Relaxed point defects in ZrRh3Ge2 (Pmc21)

Each is one defect in a periodic cell, named by the atoms that it adds and removes. Nearby atoms may have rearranged, and its site needn't be the most stable one. Unless it was free, the lattice is the bulk crystal's, which may come from another functional.

One interstitial He atom (Ge8HeRh12Zr4), relaxed in r2SCAN with the lattice free:
25
Lattice="-7.6358 0 0 19.0894 -0.0235 6.7164 -19.0894 7.4562 -0.0281" pbc="T T T"
Zr -11.455 3.075 0.154
Zr -7.637 3.056 0.171
Rh -15.273 6.046 0.844
Rh -19.091 6.033 0.997
Ge -13.381 4.752 1.481
Ge -9.529 4.752 1.481
Ge -3.819 0.762 1.855
Ge -0.002 0.837 1.876
Rh -5.706 2.375 2.303
Rh -1.933 2.375 2.303
Rh -12.994 6.767 3.19
Rh -9.916 6.767 3.19
He -7.637 6.077 3.333
Zr -7.637 4.212 3.528
Zr -3.819 4.409 3.548
Rh 3.816 1.291 4.273
Rh 7.634 1.428 4.363
Ge 1.96 2.681 4.836
Ge 5.672 2.681 4.836
Ge -3.819 6.684 5.257
Ge -7.637 6.751 5.477
Rh -1.862 5.059 5.634
Rh 1.858 5.059 5.634
Rh 9.503 0.798 6.577
Rh 13.401 0.798 6.577
